Relaxed structures: Rh3Pd on amorphous SiO2

The learned potential PET-MAD made the oxide and the electrode by melting and quenching. DFT then relaxed the atoms toward forces of 0.1 eV/Å.

A periodic stack of oxide and electrode (O68Pd22Rh65Si34), relaxed in r2SCAN:
189
Lattice="10.5 0 0 0 10.5 0 0 0 25.247" pbc="T T T"
Si 6.963 5.224 0.403
O 9.323 3.049 0.488
Si 4.179 6.323 0.528
O 3.336 4.933 0.71
O 5.846 10.064 0.746
Si 4.5 0.484 0.922
O 5.703 6.046 0.914
O 8.399 10.259 0.885
Si 0.672 7.506 1
O 9.543 7.604 1.034
O 1.01 5.925 1.105
O 3.254 9.993 1.163
O 1.274 3.235 1.275
Si 1.96 4.702 1.541
O 8.083 5.346 1.566
O 3.664 7.388 1.604
Si 10.285 2.741 1.748
O 4.573 1.559 2.141
Si 8.714 6.721 2.114
O 1.406 8.409 2.148
O 10.154 1.167 2.224
Si 3.01 8.747 2.164
Si 8.7 0.392 2.347
O 7.68 1.62 2.627
O 7.513 7.556 2.798
O 9.787 3.704 2.945
O 2.189 4.72 3.141
O 9.866 6.467 3.207
O 6.008 3.481 3.381
O 3.747 9.185 3.524
Si 4.819 2.312 3.553
O 8.444 9.836 3.581
Si 7.148 2.403 3.93
Si 7.626 8.493 4.111
O 3.444 2.729 4.274
Si 2.261 3.837 4.499
O 5.892 1.454 4.551
Si 9.797 3.664 4.561
O 6.131 8.651 4.715
Si 9.973 6.605 4.799
O 8.41 2.803 4.888
O 0.818 3.124 4.879
Si 4.446 8.706 4.934
O 1.016 6.976 5.126
O 3.763 7.201 5.105
O 8.721 7.689 5.152
O 9.597 5.094 5.308
O 2.627 4.892 5.65
Si 2.479 6.513 5.885
O 4.046 9.672 6.125
Pd 5.791 2.164 6.813
Pd 6.122 5.042 7.33
Rh 8.707 7.527 7.458
Pd 2.527 9.427 7.609
Pd 1.22 7 7.813
Rh 8.599 0.787 7.878
Pd 3.929 6.77 7.866
Rh 10.378 9.32 7.993
Rh 3.705 1.161 8.146
Rh 0.713 1.14 8.507
Rh 6.368 7.434 8.492
Rh 4.334 3.645 8.588
Rh 6.123 0.299 8.695
Rh 9.369 2.952 8.862
Pd 8.196 5.339 9.039
Rh 6.723 2.933 9.063
Rh 0.315 4.922 9.178
Rh 8.083 9.159 9.337
Rh 4.469 8.917 9.363
Rh 2.213 2.857 9.553
Rh 2.825 5.495 9.737
Rh 9.968 7.367 9.725
Rh 5.646 5.392 9.956
Rh 2.657 0.085 10.217
Rh 2.03 7.963 10.177
Rh 8.083 1.029 10.368
Rh 4.788 1.717 10.455
Pd 0.087 9.896 10.501
Rh 0.043 2.062 10.931
Rh 7.282 7.241 10.905
Rh 8.076 3.513 11.124
Rh 6.16 9.743 11.063
Rh 1.252 4.302 11.425
Rh 9.503 5.505 11.385
Rh 4.621 7.421 11.377
Rh 4.064 4.066 11.513
Rh 2.489 1.962 12.026
Rh 2.523 6.32 12.244
Rh 0.201 7.732 12.207
Pd 8.613 9.354 12.311
Rh 6.273 5.354 12.442
Rh 4.216 0.174 12.53
Pd 6.076 2.642 12.577
Rh 2.453 8.922 12.578
Rh 0.523 0.392 12.809
Rh 8.607 1.57 12.816
Rh 6.299 8.051 13.246
Rh 8.467 6.782 13.342
Rh 6.545 0.127 13.478
Pd 0.284 2.902 13.506
Rh 0.296 5.505 13.549
Rh 8.364 4.156 13.602
Pd 2.882 4.09 13.826
Rh 4.482 6.37 14.033
Rh 2.42 0.253 14.493
Pd 4.444 1.904 14.581
Rh 2.005 7.146 14.642
Rh 4.218 8.933 14.592
Rh 0.378 9.102 14.557
Rh 5.747 4.267 14.775
Rh 7.31 2.012 15.027
Pd 8.206 9.126 14.999
Rh 9.731 0.887 15.113
Rh 9.913 6.918 15.512
Rh 1.753 2.322 15.612
Rh 7.772 5.586 15.69
Rh 9.434 3.407 15.833
Rh 1.203 4.865 15.841
Rh 6.103 7.532 15.862
Rh 5.929 0.015 15.954
Rh 3.561 4.016 16.348
Rh 3.658 6.686 16.539
Rh 2.294 9.048 16.554
Rh 5.66 2.58 16.889
Pd 3.558 0.849 16.978
Rh 10.111 8.965 16.991
Rh 5.613 5.212 17.091
Pd 0.803 0.653 17.312
Pd 8.094 1.107 17.313
Rh 1.229 6.965 17.415
Rh 9.782 5.423 17.499
Pd 4.725 8.943 17.593
Pd 7.524 8.999 17.614
Pd 0.652 3.21 17.855
Pd 7.811 3.758 17.922
Pd 7.589 6.501 18.155
Pd 2.614 5.044 18.482
O 7.849 0.411 19.389
O 9.851 2.015 19.91
Si 7.366 9.046 19.936
O 2.239 2.103 20.038
O 6.911 7.351 20.072
O 4.878 2.709 20.244
Si 8.345 1.552 20.397
O 7.47 2.937 20.386
O 1.938 5.848 20.582
Si 0.735 2.168 20.709
O 5.942 5.054 20.94
Si 3.53 2.324 21.038
Si 6.086 3.45 21.058
O 8.593 8.973 21.14
O 6.347 9.722 21.131
O 0.617 3.633 21.445
Si 6.785 6.381 21.37
O 0.768 0.906 21.689
Si 1.863 4.615 21.734
Si 2.125 6.958 21.828
O 3.614 7.524 21.77
O 8.242 0.939 21.916
O 3.149 3.663 21.898
O 8.223 5.818 21.894
O 3.797 1.09 22.033
O 1.123 8.174 22.127
Si 7.664 9.911 22.128
O 6.044 7.247 22.534
O 5.921 3 22.619
O 1.87 5.733 22.92
Si 4.612 7.821 23.015
Si 0.685 0.694 23.27
O 8.325 3.151 23.34
Si 3.679 0.322 23.449
Si 8.877 5.959 23.374
O 9.507 7.417 23.443
O 4.46 9.399 23.376
Si 0.244 8.405 23.488
O 10.204 9.94 23.563
O 7.411 9.554 23.703
O 2.11 0.168 23.785
O 10.01 4.853 23.829
O 0.275 2.138 23.873
Si 6.86 2.817 23.921
Si 9.683 3.295 24.178
O 4.12 6.953 24.29
O 7.628 5.936 24.378
O 6.942 1.372 24.559
O 4.252 1.18 24.712
O 1.138 8.072 24.799
Si 7.165 10.385 25.086
O 6.464 3.772 25.166

A periodic stack of oxide and electrode (O68Pd22Rh65Si34), relaxed in r2SCAN:
189
Lattice="10.5 0 0 0 10.5 0 0 0 27.0915" pbc="T T T"
O 5.833 5.363 0.171
Si 3.846 8.452 0.323
Si 5.64 3.827 0.649
O 9.77 3.958 0.78
Si 0.628 4.862 0.833
O 7.128 3.234 0.867
Si 6.308 6.743 0.891
O 7.612 10.117 0.936
O 4.982 7.637 1.142
O 1.972 4.016 1.154
O 3.219 9.562 1.307
Si 8.564 3.254 1.616
O 2.895 1.665 1.749
O 8.992 1.719 1.866
O 4.589 3.779 1.897
O 0.382 5.957 2.003
Si 3.051 3.241 2.073
Si 8.343 0.279 2.208
O 7.122 6.33 2.233
Si 2.911 0.188 2.41
O 9.501 9.746 2.635
O 8.279 4.038 3.011
O 1.504 10.346 3.105
O 7.283 0.495 3.412
Si 7.787 5.515 3.468
Si 0.205 6.412 3.544
O 4.041 0.232 3.57
O 2.717 3.539 3.627
Si 0.243 9.51 3.633
O 0.609 7.957 3.685
O 9.144 6.241 4.001
O 5.168 7.631 4.149
O 1.275 5.611 4.458
O 6.601 5.391 4.591
O 0.373 2.032 4.701
Si 2.488 4.614 4.811
Si 7.05 0.468 5.012
Si 5.273 6.221 5.013
O 3.906 5.372 5.076
O 10.299 9.998 5.12
Si 4.166 0.511 5.157
O 5.637 1.22 5.366
Si 5.466 8.536 5.506
O 6.838 9.402 5.457
Si 9.974 0.998 5.644
O 8.36 1.14 5.73
O 2.878 1.299 5.716
Si 1.523 2.179 5.91
O 4.26 9.546 5.881
O 2.001 3.715 6.087
O 5.521 7.138 6.405
O 0.426 1.432 6.952
Pd 4.538 2.12 8.426
Pd 9.469 6.51 8.502
Pd 4.585 6.78 8.498
Rh 1.705 6.083 8.581
Pd 5.968 4.373 8.7
Pd 3.034 0.045 8.837
Pd 8.481 4.155 9.037
Rh 3.361 4.409 9.081
Pd 9.803 9.153 9.204
Rh 9.851 1.91 9.361
Rh 2.535 8.217 9.468
Rh 1.946 2.43 9.643
Rh 7.173 1.894 9.735
Rh 7.105 6.761 9.732
Rh 0.405 4.37 10.143
Rh 0.939 0.208 10.362
Pd 5.01 0.334 10.531
Rh 0.415 7.013 10.499
Rh 4.904 8.195 10.688
Rh 5.008 2.991 10.792
Rh 4.956 5.596 10.802
Rh 8.891 0.33 11.203
Rh 8.74 5.579 11.31
Rh 8.804 8.198 11.347
Rh 8.783 2.969 11.365
Rh 2.756 4.235 11.605
Rh 2.771 6.841 11.641
Rh 2.849 1.558 11.763
Rh 2.796 9.491 11.782
Pd 6.671 9.538 12.187
Rh 6.655 1.633 12.326
Rh 6.646 4.269 12.328
Rh 6.656 6.91 12.285
Pd 0.618 2.909 12.592
Rh 0.623 5.558 12.643
Rh 0.635 8.21 12.748
Rh 0.648 0.274 12.829
Rh 4.427 2.962 13.339
Rh 4.492 0.329 13.365
Rh 4.452 5.567 13.359
Pd 4.495 8.198 13.382
Rh 8.99 6.897 13.645
Pd 9.004 1.628 13.744
Rh 9.008 4.284 13.657
Rh 8.982 9.515 13.671
Rh 2.325 1.631 14.344
Rh 2.294 4.278 14.26
Rh 2.315 6.886 14.263
Rh 2.33 9.484 14.447
Rh 6.819 5.605 14.623
Rh 6.838 8.214 14.608
Rh 6.801 0.307 14.666
Pd 6.805 2.956 14.709
Rh 0.213 5.582 15.27
Rh 0.247 2.974 15.389
Rh 0.137 8.178 15.429
Pd 0.25 0.298 15.572
Pd 4.545 4.308 15.74
Rh 4.574 9.553 15.731
Pd 4.601 1.668 15.762
Rh 4.562 6.928 15.775
Rh 8.532 4.34 16.229
Rh 8.462 6.924 16.221
Rh 8.448 9.53 16.233
Pd 8.629 1.684 16.541
Rh 2.099 7.028 16.738
Rh 2.108 1.751 16.899
Rh 1.956 4.363 16.942
Rh 6.385 8.259 17.192
Rh 6.457 0.435 17.305
Rh 6.368 5.634 17.257
Rh 6.502 2.983 17.399
Rh 10.453 6.222 17.745
Rh 10.227 3.639 17.935
Pd 1.299 9.384 17.881
Rh 3.899 0.33 17.976
Rh 3.932 3.024 18.02
Rh 3.813 5.697 18.048
Rh 3.854 8.36 17.993
Rh 0.105 1.289 18.223
Pd 9.053 9.685 18.637
Rh 8.087 4.463 18.769
Rh 8.002 7.121 18.831
Rh 5.578 6.963 19.379
Pd 5.738 1.659 19.545
Pd 6.184 9.501 19.451
Pd 5.604 4.367 19.604
O 9.815 6.807 19.636
Si 1.266 9.115 20.142
O 1.378 2.336 20.593
O 2.356 10.233 20.786
O 0.855 5.046 20.858
Si 0.183 6.533 20.937
O 10.305 9.602 20.872
O 1.375 7.65 20.959
Si 0.662 3.56 21.431
Si 2.022 1.122 21.524
O 9.6 3.18 21.51
O 7.032 2.896 22.017
O 8.725 0.703 22.115
O 9.62 6.546 22.185
O 3.26 1.882 22.275
Si 8.538 2.271 22.311
O 4.226 7.12 22.275
Si 10.066 10.305 22.309
O 7.055 7.506 22.528
O 0.851 0.756 22.619
O 3.8 4.548 22.766
O 1.358 3.56 22.914
Si 8.294 6.59 23.103
Si 5.552 7.641 23.129
Si 2.923 3.225 23.155
O 7.614 5.159 23.363
Si 7.152 3.644 23.51
Si 3.88 6.006 23.473
O 5.303 9.153 23.625
O 9.847 9.35 23.575
O 8.468 2.729 23.9
O 5.246 6.484 24.292
O 5.864 3.441 24.415
O 2.631 6.126 24.499
O 8.783 7.185 24.528
O 3.292 2.884 24.687
O 5.048 0.944 24.85
Si 9.835 8.375 24.855
Si 5.42 9.901 25.05
O 0.823 7.839 25.113
Si 4.787 2.488 25.16
O 6.941 9.773 25.547
Si 1.788 6.727 25.758
O 4.446 9.215 26.129
O 9.329 9.098 26.219
O 0.893 5.591 26.5
O 4.906 2.839 26.709
Si 7.802 9.143 26.752
O 2.735 7.405 26.883
O 7.31 7.637 27.088

A periodic stack of oxide and electrode (O68Pd22Rh65Si34), relaxed in r2SCAN:
189
Lattice="10.5 0 0 0 10.5 0 0 0 28.0018" pbc="T T T"
O 4.324 2.751 0.139
Si 8.59 8.743 0.994
O 7.152 9.483 1.031
Si 5.691 10.137 1.148
O 2.25 1.534 1.163
Si 4.87 2.602 1.649
O 9.566 9.851 1.612
O 5.621 1.172 1.764
O 8.903 7.356 1.79
O 4.942 9.084 2.102
O 5.51 4.039 2.158
O 0.054 1.59 2.254
O 1.027 7.251 2.525
Si 1.617 1.957 2.639
O 3.207 5.657 2.622
O 3.57 2.903 2.709
Si 9.584 0.448 2.774
Si 9.975 6.905 2.938
Si 4.164 4.434 3.067
O 8.124 1.035 3.251
O 9.915 5.326 3.265
O 1.186 3.375 3.391
Si 2.328 6.818 3.414
Si 4.809 8.664 3.635
O 2.19 0.874 3.736
O 3.328 8.045 3.743
Si 10.388 4.041 4.14
O 10.214 10.29 4.106
O 8.998 3.217 4.328
O 5.897 7.615 4.287
O 9.51 7.709 4.257
O 5.053 10.007 4.518
Si 8.021 1.957 4.607
O 4.518 4.636 4.599
O 1.755 6.338 4.818
O 6.467 2.325 4.969
Si 2.459 0.903 5.334
O 3.622 2.06 5.486
Si 10.062 0.189 5.659
O 0.438 4.331 5.657
O 8.737 1.124 5.831
Si 6.228 7.444 5.89
Si 9.388 7.778 5.853
O 0.952 1.006 6.03
Si 5.184 2.203 6.006
Si 4.75 9.995 6.129
O 3.118 10.109 6.11
Si 4.439 4.943 6.187
Si 1.278 5.632 6.245
O 7.816 7.469 6.204
O 5.532 6.105 6.446
O 9.79 9.272 6.407
O 10.464 6.75 6.51
O 2.918 5.218 6.65
O 5.425 8.64 6.696
O 5.436 0.805 6.8
O 5.107 3.589 6.862
Pd 0.669 2.723 7.948
Pd 0.493 7.731 8.503
Pd 1.351 5.253 8.72
Pd 4.8 4.442 9.052
Pd 4.529 7.788 9.071
Pd 2.262 9.63 9.111
Rh 2.788 1.773 9.322
Rh 8.846 2.186 9.314
Pd 8.923 4.87 9.3
Rh 8.825 10.074 9.4
Rh 8.708 7.532 9.584
Rh 0.475 0.893 9.83
Rh 4.617 10.424 9.841
Rh 6.687 6.127 10.064
Rh 6.847 3.552 10.333
Rh 6.829 1.011 10.377
Rh 2.29 7.271 10.355
Rh 0.31 3.421 10.464
Pd 6.625 8.821 10.464
Rh 2.779 3.985 10.574
Rh 0.269 8.976 10.884
Rh 4.605 2.202 10.999
Rh 10.496 6.185 10.982
Rh 4.356 5.963 11.051
Pd 2.813 0.215 11.728
Rh 4.293 8.433 11.661
Rh 8.749 2.47 11.932
Rh 8.413 10.275 11.894
Rh 8.079 5.121 12.058
Rh 8.763 7.714 12.08
Rh 0.154 0.771 12.242
Rh 2.09 5.694 12.367
Rh 6.226 6.976 12.529
Rh 5.516 0.128 12.587
Pd 1.93 2.579 12.647
Rh 1.909 8.287 12.741
Rh 6.345 2.789 12.774
Rh 10.399 4.302 12.781
Pd 4.068 4.111 12.928
Rh 7.225 9.017 13.789
Pd 0.149 6.663 13.865
Rh 9.909 9.317 13.873
Rh 7.778 1.106 14.012
Rh 1.751 0.134 14.124
Rh 6.093 4.983 14.14
Rh 3.948 9.083 14.101
Pd 4.009 1.677 14.245
Rh 8.456 3.81 14.384
Rh 8.117 6.629 14.404
Rh 0.041 2.187 14.53
Rh 3.329 6.497 14.459
Rh 1.586 4.452 14.743
Rh 5.688 7.33 15.096
Rh 1.689 8.317 15.352
Pd 5.689 10.413 15.442
Rh 6.318 2.766 15.504
Rh 3.998 4.146 15.637
Rh 8.276 9.976 15.915
Rh 9.976 5.192 16.012
Rh 2.04 2.417 16.182
Rh 9.805 7.838 16.243
Rh 0.257 10.401 16.174
Rh 8.668 1.992 16.265
Rh 7.317 5.181 16.408
Rh 2.87 10.439 16.414
Rh 3.908 8.08 16.694
Pd 2.121 5.939 16.911
Rh 7.372 7.83 16.902
Rh 4.586 1.736 16.961
Rh 5.003 5.792 17.39
Rh 6.429 10.251 17.91
Rh 6.268 3.514 18.047
Rh 8.867 3.871 17.972
Pd 1.353 8.633 17.994
Rh 10.479 1.433 18.097
Pd 0.978 3.907 18.123
Rh 3.645 3.771 18.171
Rh 10.122 6.312 18.231
Pd 9.211 9.507 18.324
Rh 2.434 1.436 18.572
Rh 7.906 1.546 18.644
Rh 5.624 7.968 18.646
Rh 3.905 9.81 18.651
Pd 7.437 5.964 18.842
Pd 3.247 7 19.067
Pd 5.097 1.578 19.456
Pd 9.793 2.897 20.11
O 8.638 9.946 20.654
O 1.03 9.258 21.225
O 6.618 8.382 21.499
Si 10.078 9.905 21.525
O 10.385 0.988 21.739
O 3.856 9.002 21.743
O 2.236 7.015 21.844
Si 7.76 9.444 21.982
Si 2.273 8.626 22.061
O 4.78 6.527 22.154
Si 5.171 8.115 22.228
O 0.445 3.345 22.615
O 9.232 9.115 22.728
O 2.737 4.682 22.784
Si 3.308 6.185 22.762
O 6.976 10.416 23.046
Si 10.491 1.861 23.075
Si 1.312 4.391 23.511
O 2.005 8.921 23.646
O 5.425 8.508 23.786
O 0.461 5.742 23.856
O 9.163 1.788 24.054
O 0.925 1.117 24.211
O 3.323 6.785 24.281
Si 6.262 9.764 24.38
O 1.615 3.676 24.918
Si 2.537 8.06 24.933
O 5.23 0.225 25.182
O 9.369 7.417 25.2
Si 10.133 1.148 25.253
Si 0.132 6.404 25.325
O 7.394 9.194 25.381
O 1.344 7.381 25.794
O 9.766 10.178 25.775
Si 8.872 8.807 25.905
O 3.366 9.017 25.928
Si 0.773 3.662 26.302
O 10.497 5.109 26.348
O 10.32 2.321 26.367
Si 4.134 10.379 26.354
O 3.046 1.067 26.627
O 1.888 3.438 27.438
O 8.887 8.428 27.458
O 4.963 10.142 27.716
Si 2.836 2.176 27.808
